Relaxed structures: I4/mmm In(001) on Pm-3n W(100)

5 cells of In(001) on 2 of W(100), with [2-10] along [011]; the film is strained by −3.7% and −3.7% in the plane and +7.8% along its normal. The learned potential PET-MAD placed the film on the substrate, for up to three pairs of terminations. DFT then relaxed up to 6 Å on each side of the interface, with the rest of the substrate held and the rest of the film rigid, and the same atoms of each slab alone.

The interface (In25W40), relaxed in r2SCAN+rVV10:
65
Lattice="5.037 5.037 0 -5.037 5.037 0 0 0 38.4" pbc="T T F"
W -2.518 2.518 7.682
W -2.518 7.556 7.682
W -3.766 5.031 7.806
W -1.25 5.04 7.803
W 1.271 5.031 7.806
W 3.787 5.04 7.803
W 0 2.517 8.666
W 0 7.554 8.666
W -2.516 3.767 10.134
W 2.521 3.767 10.134
W -5.035 5.037 10.14
W 0.002 5.037 10.14
W -2.519 6.304 10.134
W 2.518 6.304 10.134
W 0.001 2.518 11.307
W 0.001 7.555 11.307
W -2.519 2.519 12.61
W 2.519 2.519 12.61
W -3.778 5.037 12.61
W -1.259 5.037 12.61
W 1.259 5.037 12.61
W 3.778 5.037 12.61
W -0.004 2.519 13.845
W -0.005 7.556 13.844
W -2.528 3.77 15.11
W 2.509 3.775 15.145
W 0.008 5.038 15.107
W 5.013 5.037 15.114
W -2.525 6.304 15.114
W 2.512 6.302 15.146
W -0.013 2.518 16.391
W -0.014 7.557 16.394
W -3.781 5.038 17.528
W -1.278 5.04 17.519
W 1.249 5.032 17.616
W 3.763 5.039 17.635
W -2.54 2.55 17.66
W -2.538 7.525 17.67
W -0.039 2.538 18.857
W -0.039 7.518 18.865
In 2.454 3.59 20.243
In 2.481 6.482 20.238
In -4.435 5.03 20.286
In -1.16 4.994 20.309
In -0.042 2.563 21.841
In -0.029 7.439 21.81
In -2.581 6.298 23.075
In 4.158 4.869 23.307
In -2.57 3.126 23.442
In 0.981 4.988 23.368
In 2.155 3.305 25.909
In -0.867 4.312 25.909
In -3.889 5.32 25.909
In 3.163 6.327 25.909
In 0.14 7.335 25.909
In 0.138 2.29 28.408
In -2.885 3.297 28.408
In 4.167 4.305 28.408
In 1.145 5.312 28.408
In -1.877 6.319 28.408
In 2.152 3.3 30.897
In -0.87 4.307 30.897
In -3.892 5.314 30.897
In 3.16 6.322 30.897
In 0.137 7.329 30.897

The strained slab of I4/mmm In(001) alone (In25), relaxed in r2SCAN+rVV10:
25
Lattice="5.037 5.037 0 -5.037 5.037 0 0 0 23.04" pbc="T T F"
In 1.951 3.255 6.386
In -1.07 4.263 6.386
In -4.09 5.27 6.378
In 2.962 6.277 6.38
In -0.062 7.283 6.386
In -0.063 2.253 8.918
In -3.084 3.262 8.917
In 3.969 4.269 8.914
In 0.947 5.276 8.921
In -2.078 6.284 8.92
In 1.963 3.344 11.516
In -1.059 4.351 11.516
In -4.081 5.359 11.516
In 2.97 6.366 11.516
In -0.052 7.374 11.516
In -0.054 2.329 14.015
In -3.077 3.336 14.015
In 3.975 4.344 14.015
In 0.953 5.351 14.015
In -2.069 6.359 14.015
In 1.96 3.339 16.504
In -1.062 4.346 16.504
In -4.085 5.354 16.504
In 2.967 6.361 16.504
In -0.055 7.368 16.504

The interface (In25W40), relaxed in r2SCAN+rVV10:
65
Lattice="5.037 5.037 0 -5.037 5.037 0 0 0 38.4" pbc="T T F"
W -0.005 2.516 7.417
W -0.005 7.553 7.417
W -5.035 5.037 8.38
W 0.002 5.037 8.38
W -2.515 3.786 8.621
W 2.522 3.786 8.621
W -2.516 6.285 8.62
W 2.521 6.285 8.62
W 0 2.517 9.796
W 0 7.554 9.796
W -3.785 5.037 11.046
W -1.247 5.035 11.046
W 1.252 5.037 11.046
W 3.79 5.035 11.046
W -2.518 2.519 11.068
W 2.519 2.519 11.068
W 0.001 2.517 12.333
W 0.001 7.554 12.333
W 0 0 13.572
W -2.518 3.778 13.572
W 2.519 3.778 13.572
W 0 5.037 13.572
W -2.518 6.296 13.572
W 2.519 6.296 13.572
W 0.004 2.521 14.868
W -0.004 7.561 14.914
W -2.524 2.537 16.039
W 2.525 2.535 16.041
W -3.787 5.041 16.06
W -1.239 5.046 16.071
W 3.794 5.046 16.076
W 1.248 5.052 16.057
W 0.004 2.532 17.43
W -0.006 7.581 17.564
W -2.48 3.757 18.448
W -2.586 6.273 18.383
W 2.575 6.268 18.373
W 2.489 3.753 18.461
W -0.01 5.102 18.576
W -0.002 10.017 18.674
In -0.12 2.667 20.218
In 1.325 7.309 20.641
In -1.428 7.198 20.773
In 3.227 5.055 21.112
In -3.486 5.168 21.112
In 0.124 3.426 22.983
In 1.019 6.168 23.458
In -2.724 3.884 23.664
In -2.058 7.533 23.712
In -0.483 0.509 23.827
In 1.446 1.551 26.299
In -1.576 2.559 26.299
In 2.454 4.573 26.299
In -0.569 5.581 26.299
In 0.439 8.603 26.299
In 0.436 3.558 28.798
In -2.586 4.566 28.798
In 4.466 5.573 28.798
In 1.443 6.581 28.798
In -1.579 7.588 28.798
In 1.443 1.546 31.288
In -1.579 2.553 31.288
In 2.45 4.568 31.288
In -0.572 5.576 31.288
In 0.436 8.598 31.288
